Relaxed structures: P63/mmc Ru(10-11) on Fm-3m MgO(100)

6 cells of Ru(10-11) on 9 of MgO(100), with [1-10-1] along [01-3]; the film is strained by +4.7% and −4.4% in the plane and +0.3% along its normal. The learned potential PET-MAD placed the film on the substrate, for up to three pairs of terminations. DFT then relaxed up to 6 Å on each side of the interface, with the rest of the substrate held and the rest of the film rigid, and the same atoms of each slab alone.

The interface (Mg81O81Ru72), relaxed in r2SCAN+rVV10:
234
Lattice="2.9591 5.9181 0 -11.8363 2.9591 0 0 0 43.2" pbc="T T F"
O -4.441 1.479 6.727
O -1.482 1.479 6.727
Mg -8.88 2.959 6.743
Mg -5.921 2.959 6.743
Mg -2.962 2.959 6.743
Mg -0.003 2.959 6.743
O -10.359 4.438 6.727
O -7.4 4.438 6.727
O -4.441 4.438 6.727
O -1.482 4.438 6.727
O 1.477 4.438 6.727
Mg -8.88 5.918 6.743
Mg -5.921 5.918 6.743
Mg -2.962 5.918 6.743
Mg -0.003 5.918 6.743
Mg 2.956 5.918 6.743
O -7.4 7.397 6.727
O -4.441 7.397 6.727
Mg -4.441 1.479 8.831
Mg -1.482 1.479 8.831
O -8.88 2.958 8.85
O -5.921 2.958 8.85
O -2.962 2.958 8.85
O -0.003 2.958 8.85
Mg -10.359 4.439 8.831
Mg -7.4 4.439 8.831
Mg -4.441 4.439 8.831
Mg -1.482 4.439 8.831
Mg 1.477 4.439 8.831
O -8.88 5.918 8.85
O -5.921 5.918 8.85
O -2.962 5.918 8.85
O -0.003 5.918 8.85
O 2.956 5.918 8.85
Mg -7.4 7.397 8.831
Mg -4.441 7.397 8.831
O -4.44 1.479 10.943
O -1.481 1.479 10.943
Mg -8.879 2.959 10.926
Mg -5.92 2.959 10.926
Mg -2.961 2.959 10.926
Mg -0.002 2.959 10.926
O -10.359 4.438 10.943
O -7.4 4.438 10.943
O -4.44 4.438 10.943
O -1.481 4.438 10.943
O 1.478 4.438 10.943
Mg -8.879 5.918 10.926
Mg -5.92 5.918 10.926
Mg -2.961 5.918 10.926
Mg -0.002 5.918 10.926
Mg 2.957 5.918 10.926
O -7.4 7.397 10.943
O -4.44 7.397 10.943
O 0 0 13.026
Mg -4.439 1.48 13.026
Mg -1.48 1.479 13.026
O -8.877 2.959 13.026
O -5.918 2.959 13.026
O -2.959 2.959 13.026
O 0 2.959 13.026
Mg -10.357 4.439 13.026
Mg -7.398 4.439 13.026
Mg -4.439 4.439 13.026
Mg -1.479 4.439 13.026
Mg 1.48 4.439 13.026
O -8.877 5.918 13.026
O -5.918 5.918 13.026
O -2.959 5.918 13.026
O 0 5.918 13.026
Mg -7.398 7.398 13.026
Mg -4.439 7.398 13.026
Mg 0 0 15.118
O -4.439 1.48 15.118
O -1.48 1.479 15.118
Mg -8.877 2.959 15.118
Mg -5.918 2.959 15.118
Mg -2.959 2.959 15.118
Mg 0 2.959 15.118
O -10.357 4.439 15.118
O -7.398 4.439 15.118
O -4.439 4.439 15.118
O -1.479 4.439 15.118
O 1.48 4.439 15.118
Mg -8.877 5.918 15.118
Mg -5.918 5.918 15.118
Mg -2.959 5.918 15.118
Mg 0 5.918 15.118
O -7.398 7.398 15.118
O -4.439 7.398 15.118
O 0 0 17.21
Mg -4.439 1.48 17.21
Mg -1.48 1.479 17.21
O -8.877 2.959 17.21
O -5.918 2.959 17.21
O -2.959 2.959 17.21
O 0 2.959 17.21
Mg -10.357 4.439 17.21
Mg -7.398 4.439 17.21
Mg -4.439 4.439 17.21
Mg -1.479 4.439 17.21
Mg 1.48 4.439 17.21
O -8.877 5.918 17.21
O -5.918 5.918 17.21
O -2.959 5.918 17.21
O 0 5.918 17.21
Mg -7.398 7.398 17.21
Mg -4.439 7.398 17.21
O -4.439 1.482 19.306
O -1.475 1.476 19.311
Mg -8.878 2.961 19.311
Mg -5.918 2.967 19.31
Mg -2.96 2.963 19.309
Mg 0.002 2.956 19.312
O -10.358 4.435 19.315
O -7.401 4.444 19.311
O -4.441 4.446 19.305
O -1.476 4.437 19.305
O 1.485 4.433 19.314
Mg -8.878 5.915 19.312
Mg -5.919 5.923 19.311
Mg -2.961 5.923 19.309
Mg 0.001 5.916 19.309
O -7.4 7.397 19.316
O -4.442 7.406 19.31
Mg -8.877 8.873 19.314
Mg -4.444 1.497 21.401
Mg -1.474 1.468 21.406
O 0.017 2.945 21.426
O -8.88 2.973 21.416
O -5.918 2.986 21.414
O -2.963 2.974 21.393
Mg -10.359 4.432 21.42
Mg -7.386 4.442 21.412
Mg -1.486 4.443 21.399
Mg 1.479 4.423 21.419
Mg -4.44 4.458 21.413
O -8.882 5.906 21.441
O -5.925 5.924 21.416
O -2.97 5.932 21.401
O 0.009 5.903 21.396
Mg -7.404 7.395 21.42
Mg -4.434 7.408 21.411
O -8.873 8.86 21.439
O -4.431 1.518 23.45
O -1.476 1.451 23.453
Mg -8.858 2.964 23.49
Mg -2.917 2.963 23.489
O -1.498 4.455 23.454
Mg -5.943 5.947 23.542
Mg -0.04 5.906 23.477
Mg -2.948 5.957 23.54
O -7.409 7.385 23.511
O -4.456 7.429 23.493
Mg -0.039 2.928 23.559
Mg -5.892 2.974 23.573
O -10.308 4.418 23.611
O -7.368 4.432 23.578
O 1.444 4.381 23.614
O -4.446 4.501 23.581
Mg -8.855 5.909 23.565
Mg -8.883 8.854 23.603
Ru -9.785 4.37 25.948
Ru 1.215 4.02 25.962
Ru -4.666 5.296 26.037
Ru -5.653 7.806 26.071
Ru -3.706 2.883 26.169
Ru -7.134 4.104 26.19
Ru 0.271 6.454 26.184
Ru -6.059 1.624 26.348
Ru -2.099 5.099 26.342
Ru -8.061 6.637 26.317
Ru -0.185 0.209 26.443
Ru -1.155 2.657 26.38
Ru 0.738 2.219 28.02
Ru -10.105 2.679 28.009
Ru -5.268 3.673 28.016
Ru -0.263 4.649 28.027
Ru -6.197 6.106 27.991
Ru -4.261 1.174 28.064
Ru -8.582 4.912 28.228
Ru -7.575 2.463 28.283
Ru -3.649 5.885 28.311
Ru -9.554 7.367 28.306
Ru -1.663 0.984 28.407
Ru -2.667 3.444 28.365
Ru 0.159 0.407 30.106
Ru -5.793 1.891 30.097
Ru -0.835 2.88 30.104
Ru -6.772 4.365 30.082
Ru -1.832 5.346 30.105
Ru -7.739 6.826 30.086
Ru -3.211 1.697 30.434
Ru -9.12 3.164 30.4
Ru -4.203 4.154 30.412
Ru 0.743 5.142 30.422
Ru -10.098 5.633 30.399
Ru -5.187 6.613 30.403
Ru -1.379 1.149 32.121
Ru -7.297 2.629 32.121
Ru -2.365 3.615 32.121
Ru -8.283 5.095 32.121
Ru -3.352 6.081 32.121
Ru -9.27 7.561 32.121
Ru -4.736 2.419 32.442
Ru 0.196 3.405 32.442
Ru -10.654 3.899 32.442
Ru -5.723 4.885 32.442
Ru -0.791 5.871 32.442
Ru -6.709 7.351 32.442
Ru -2.913 1.881 34.211
Ru -8.831 3.361 34.211
Ru -3.899 4.347 34.211
Ru 1.033 5.333 34.211
Ru -9.818 5.827 34.211
Ru -4.886 6.813 34.211
Ru -0.355 1.649 34.494
Ru -6.273 3.128 34.494
Ru -1.341 4.114 34.494
Ru -7.259 5.594 34.494
Ru -2.328 6.58 34.494
Ru -8.246 8.06 34.494
Ru -4.399 2.668 36.197
Ru 0.533 3.654 36.197
Ru -10.317 4.148 36.197
Ru -5.385 5.134 36.197
Ru -0.453 6.12 36.197
Ru -6.372 7.6 36.197
Ru -1.853 2.382 36.456
Ru -7.771 3.862 36.456
Ru -2.839 4.848 36.456
Ru 2.093 5.834 36.456
Ru -8.757 6.328 36.456
Ru -3.826 7.314 36.456

The strained slab of P63/mmc Ru(10-11) alone (Ru72), relaxed in r2SCAN+rVV10:
72
Lattice="2.9591 5.9181 0 -11.8363 2.9591 0 0 0 24" pbc="T T F"
Ru -3.695 2.973 6.815
Ru 1.236 3.959 6.815
Ru -9.614 4.453 6.815
Ru -4.682 5.439 6.815
Ru 0.25 6.425 6.815
Ru -5.668 7.905 6.815
Ru -0.166 0.205 7.075
Ru -6.084 1.684 7.075
Ru -1.153 2.671 7.075
Ru -7.071 4.15 7.075
Ru -2.139 5.136 7.075
Ru -8.057 6.616 7.075
Ru -4.222 1.239 8.76
Ru 0.71 2.225 8.76
Ru -10.14 2.718 8.76
Ru -5.208 3.705 8.76
Ru -0.276 4.691 8.76
Ru -6.194 6.171 8.76
Ru -1.668 1 9.046
Ru -7.587 2.479 9.046
Ru -2.655 3.466 9.046
Ru -8.573 4.946 9.046
Ru -3.641 5.932 9.046
Ru -9.559 7.411 9.046
Ru 0.15 0.446 10.829
Ru -5.768 1.925 10.829
Ru -0.836 2.912 10.829
Ru -6.754 4.391 10.829
Ru -1.823 5.377 10.829
Ru -7.741 6.857 10.829
Ru -3.199 1.724 11.148
Ru -9.117 3.203 11.148
Ru -4.185 4.19 11.148
Ru 0.746 5.176 11.148
Ru -10.104 5.669 11.148
Ru -5.172 6.655 11.148
Ru -1.372 1.182 12.854
Ru -7.29 2.662 12.854
Ru -2.358 3.648 12.854
Ru -8.276 5.128 12.854
Ru -3.344 6.114 12.854
Ru -9.263 7.594 12.854
Ru -4.729 2.452 13.175
Ru 0.203 3.438 13.175
Ru -10.647 3.932 13.175
Ru -5.715 4.918 13.175
Ru -0.784 5.904 13.175
Ru -6.702 7.384 13.175
Ru -2.906 1.914 14.944
Ru -8.824 3.394 14.944
Ru -3.892 4.38 14.944
Ru 1.04 5.366 14.944
Ru -9.81 5.86 14.944
Ru -4.879 6.846 14.944
Ru -0.348 1.681 15.227
Ru -6.266 3.161 15.227
Ru -1.334 4.147 15.227
Ru -7.252 5.627 15.227
Ru -2.32 6.613 15.227
Ru -8.239 8.093 15.227
Ru -4.392 2.701 16.929
Ru 0.54 3.687 16.929
Ru -10.31 4.181 16.929
Ru -5.378 5.167 16.929
Ru -0.446 6.153 16.929
Ru -6.364 7.633 16.929
Ru -1.846 2.415 17.189
Ru -7.764 3.895 17.189
Ru -2.832 4.881 17.189
Ru 2.1 5.867 17.189
Ru -8.75 6.361 17.189
Ru -3.818 7.347 17.189
